Relaxed surfaces of Fe2Co (P-3m1)

Miller indices refer to the conventional cell with roughly a = 4.0 Å, c = 4.9 Å. A slab's termination, or an adsorbate's site, needn't be the most stable one. Unless it was free, the lattice is the bulk crystal's, which may come from another functional.

A (10-12) slab (12 Co and 24 Fe atoms, net moment 88.3 μB), relaxed in r2SCAN:
36
Lattice="4.0102 0 0 0 8.5103 0 0 0 24.1791" pbc="T T F"
Fe 0 2.856 6.953
Fe 2.005 1.39 7.1
Fe 2.005 4.301 7.108
Co 0 5.684 7.143
Fe 2.005 7.098 7.072
Co 0 0.005 7.164
Fe 2.005 0.009 9.083
Fe 0 1.442 9.072
Co 2.005 2.849 9.06
Fe 0 4.258 9.059
Co 2.005 5.687 9.084
Fe 0 7.094 9.079
Co 0 0.012 11.088
Fe 2.005 1.43 11.089
Co 0 2.849 11.08
Fe 2.005 4.263 11.085
Fe 0 5.678 11.091
Fe 2.005 7.102 11.101
Co 2.005 0.009 13.091
Fe 0 1.429 13.078
Fe 2.005 2.853 13.088
Fe 0 4.268 13.094
Co 2.005 5.682 13.099
Fe 0 7.101 13.09
Fe 0 0.011 15.096
Fe 2.005 1.437 15.1
Co 0 2.844 15.095
Fe 2.005 4.273 15.12
Co 0 5.682 15.119
Fe 2.005 7.089 15.107
Co 2.005 0.015 17.015
Co 2.005 2.847 17.036
Fe 0 1.433 17.107
Fe 0 4.23 17.071
Fe 0 7.141 17.079
Fe 2.005 5.675 17.226

A (11-20) slab (12 Co and 24 Fe atoms, net moment 88.5 μB), relaxed in r2SCAN:
36
Lattice="4.9174 0 0 0 6.9459 0 0 0 24.1655" pbc="T T F"
Fe 0 0 6.961
Fe 2.459 0 7.105
Fe 0.827 2.341 7.082
Co 3.279 2.306 7.142
Co 1.639 4.64 7.142
Fe 4.091 4.604 7.082
Co 1.629 1.154 9.068
Fe 4.097 1.154 9.062
Fe 0 3.473 9.07
Fe 2.459 3.473 9.074
Fe 0.82 5.792 9.062
Co 3.289 5.792 9.068
Fe 0 0 11.083
Fe 2.459 0 11.082
Fe 0.823 2.316 11.086
Co 3.279 2.313 11.08
Co 1.638 4.633 11.08
Fe 4.095 4.63 11.086
Co 1.638 1.16 13.086
Fe 4.095 1.157 13.079
Fe 0 3.473 13.083
Fe 2.459 3.473 13.084
Fe 0.823 5.789 13.079
Co 3.279 5.786 13.086
Fe 0 0 15.095
Fe 2.459 0 15.092
Fe 0.82 2.319 15.103
Co 3.289 2.319 15.098
Co 1.629 4.626 15.098
Fe 4.097 4.626 15.103
Co 1.639 1.167 17.024
Co 3.279 5.779 17.024
Fe 4.091 1.132 17.084
Fe 2.459 3.473 17.06
Fe 0.827 5.814 17.084
Fe 0 3.473 17.205

A (10-10) slab (6 Co and 12 Fe atoms, net moment 45.1 μB), relaxed in r2SCAN with the first 6 atoms held:
18
Lattice="4.0102 0 0 0 4.9174 0 0 0 23.4012" pbc="T T F"
Co 0 1.638 10.543
Fe 0 4.094 10.543
Fe 2.005 0.823 11.701
Co 2.005 3.28 11.701
Fe 0 0 12.858
Fe 0 2.459 12.858
Fe 2.005 4.181 7.146
Co 2.005 1.718 7.199
Fe 0 0.816 8.181
Co 0 3.278 8.206
Fe 2.005 0.002 9.378
Fe 2.005 2.461 9.389
Co 2.005 1.628 14.008
Fe 2.005 4.09 14.016
Fe 0 0.821 15.204
Co 0 3.279 15.196
Fe 2.005 2.328 16.225
Fe 2.005 4.809 16.307

A (0001) slab (6 Co and 12 Fe atoms, net moment 44 μB), relaxed in r2SCAN with the first 6 atoms held:
18
Lattice="4.0102 0 0 -2.0051 3.4729 0 0 0 28.0711" pbc="T T F"
Fe 0 0 11.987
Co 2.005 1.158 12.809
Fe 0 2.315 13.623
Fe 0 0 14.446
Fe 2.005 1.158 15.269
Co 0 2.315 16.084
Fe 0 0 7.21
Co 2.005 1.158 7.984
Fe 0 2.315 8.612
Fe 0 0 9.534
Fe 2.005 1.158 10.367
Co 0 2.315 11.17
Fe 0 0 16.907
Co 2.005 1.158 17.727
Fe 0 2.315 18.533
Fe 0 0 19.457
Fe 2.005 1.158 20.159
Co 0 2.315 20.807

A (10-11) slab (16 Co and 32 Fe atoms, net moment 118.2 μB), relaxed in r2SCAN:
48
Lattice="4.0102 0 0 0 12.0403 0 0 0 25.4871" pbc="T T F"
Fe 0 11.97 7.179
Fe 2.005 10.556 7.622
Fe 0 4.714 7.662
Co 2.005 3.348 8.104
Co 0 9.321 8.129
Fe 0 2.05 8.523
Fe 2.005 7.961 8.485
Co 2.005 0.676 8.866
Co 0 6.71 9.014
Fe 2.005 5.39 9.331
Fe 0 11.375 9.426
Fe 0 4.036 9.897
Fe 2.005 10.018 9.92
Fe 2.005 2.681 10.366
Fe 0 8.688 10.403
Co 0 1.347 10.841
Co 2.005 7.364 10.857
Fe 2.005 0.005 11.302
Fe 0 6.028 11.338
Co 2.005 4.693 11.784
Co 0 10.709 11.808
Fe 0 3.359 12.27
Fe 2.005 9.371 12.294
Fe 2.005 2.012 12.722
Fe 0 8.034 12.765
Fe 0 0.676 13.193
Fe 2.005 6.687 13.217
Co 0 5.353 13.703
Co 2.005 11.377 13.679
Fe 2.005 4.018 14.149
Fe 0 10.041 14.185
Co 0 2.682 14.63
Co 2.005 8.699 14.646
Fe 2.005 1.359 15.084
Fe 0 7.366 15.121
Fe 0 0.029 15.568
Fe 2.005 6.01 15.59
Fe 2.005 10.711 16.062
Fe 0 4.657 16.156
Co 2.005 3.337 16.473
Co 0 9.37 16.621
Fe 0 2.085 17.002
Fe 2.005 7.996 16.964
Co 2.005 0.725 17.358
Co 0 6.698 17.384
Fe 2.005 5.332 17.825
Fe 0 11.53 17.865
Fe 2.005 10.116 18.308

A (10-13) slab (28 Co and 56 Fe atoms, net moment 208 μB), relaxed in r2SCAN:
84
Lattice="4.0102 0 0 0 23.0419 0 0 0 24.5163" pbc="T T F"
Fe 0 0.069 7.15
Fe 2.005 1.553 7.35
Fe 0 12.946 7.478
Co 0 2.855 7.634
Co 2.005 14.334 7.691
Fe 2.005 4.255 7.815
Fe 0 15.723 7.851
Co 0 5.61 8.158
Co 2.005 17.079 8.165
Fe 2.005 6.98 8.319
Fe 0 18.45 8.302
Fe 2.005 19.904 8.411
Fe 0 8.437 8.452
Fe 2.005 9.832 8.816
Fe 0 21.263 8.841
Co 2.005 22.66 8.943
Co 0 11.161 9.115
Fe 2.005 12.527 9.241
Fe 0 1.061 9.255
Co 2.005 2.474 9.539
Co 0 13.957 9.579
Fe 0 3.856 9.788
Fe 2.005 15.341 9.824
Fe 2.005 5.257 10.044
Fe 0 16.751 10.058
Fe 0 6.663 10.282
Fe 2.005 18.16 10.275
Co 2.005 8.052 10.506
Co 0 19.543 10.496
Fe 2.005 20.94 10.729
Fe 0 9.424 10.775
Co 2.005 10.826 11.034
Co 0 22.347 10.983
Fe 2.005 0.702 11.22
Fe 0 12.224 11.301
Fe 0 2.104 11.51
Fe 2.005 13.615 11.562
Fe 2.005 3.501 11.774
Fe 0 15.014 11.809
Co 0 4.898 12.017
Co 2.005 16.414 12.039
Fe 2.005 6.289 12.258
Fe 0 17.81 12.258
Co 0 7.68 12.499
Co 2.005 19.206 12.477
Fe 2.005 9.077 12.742
Fe 0 20.606 12.708
Fe 0 10.474 13.006
Fe 2.005 22.005 12.955
Fe 0 0.354 13.216
Fe 2.005 11.876 13.297
Co 2.005 1.752 13.482
Co 0 13.273 13.533
Fe 0 3.154 13.741
Fe 2.005 14.68 13.787
Co 2.005 4.526 14.01
Co 0 16.077 14.02
Fe 0 5.915 14.234
Fe 2.005 17.46 14.241
Fe 2.005 7.321 14.473
Fe 0 18.869 14.458
Fe 0 8.722 14.728
Fe 2.005 20.279 14.692
Co 0 21.663 14.937
Co 2.005 10.104 14.978
Fe 2.005 0.051 15.275
Fe 0 11.517 15.261
Co 0 1.417 15.401
Co 2.005 12.96 15.573
Fe 2.005 2.746 15.701
Fe 0 14.357 15.675
Fe 0 4.141 16.065
Fe 2.005 15.716 16.105
Fe 2.005 5.598 16.198
Fe 0 17.17 16.214
Co 0 6.968 16.358
Co 2.005 18.541 16.351
Fe 2.005 8.323 16.701
Fe 0 19.897 16.666
Co 2.005 21.286 16.826
Co 0 9.723 16.883
Fe 0 22.674 17.039
Fe 2.005 11.025 17.166
Fe 0 12.509 17.367

A (21-32) slab (18 Co and 36 Fe atoms, net moment 134.8 μB), relaxed in r2SCAN:
54
Lattice="6.3453 0 0 -1.2764 9.3209 0 0 0 23.4068" pbc="T T F"
Fe 3.263 0.074 7.143
Fe 0.717 3.139 7.128
Fe 0.064 7.831 7.067
Co 5.128 1.611 7.234
Co 2.572 4.704 7.205
Fe 4.471 6.296 7.151
Fe 5.047 4.13 8.145
Co 1.256 1.017 8.205
Fe 3.13 2.574 8.181
Fe 0.613 5.684 8.184
Co 2.505 7.253 8.206
Fe 4.42 8.794 8.194
Fe 3.801 0.518 9.383
Fe 5.709 2.083 9.401
Co 1.253 3.63 9.385
Fe 3.167 5.175 9.389
Co 5.063 6.731 9.385
Fe 0.609 8.283 9.386
Co 6.335 -0.001 10.542
Fe 1.89 1.556 10.54
Co 3.794 3.111 10.541
Fe 5.695 4.664 10.544
Fe 1.252 6.214 10.537
Fe 3.161 7.764 10.542
Fe 4.43 1.04 11.706
Fe -0.009 2.593 11.703
Fe 1.897 4.146 11.701
Co 3.798 5.7 11.71
Fe -0.647 7.253 11.703
Co 1.253 8.806 11.697
Fe 0.632 0.522 12.863
Co 2.533 2.075 12.865
Fe 4.437 3.63 12.867
Co -0.008 5.187 12.865
Fe 1.889 6.743 12.865
Fe 3.799 8.293 12.87
Fe 3.16 0.011 14.018
Co 5.074 1.556 14.022
Fe 0.618 3.103 14.006
Fe 2.526 4.668 14.024
Fe 4.442 6.224 14.02
Co -0.012 7.776 14.022
Fe 3.197 2.612 15.226
Co 5.071 4.169 15.202
Fe 0.631 5.713 15.213
Co 2.545 7.253 15.201
Fe 4.438 8.823 15.223
Fe 1.28 1.056 15.262
Co 3.755 0.482 16.201
Co 1.199 3.575 16.173
Fe 5.61 2.047 16.278
Fe 3.064 5.112 16.264
Fe 4.986 6.676 16.34
Fe 0.58 8.211 16.256
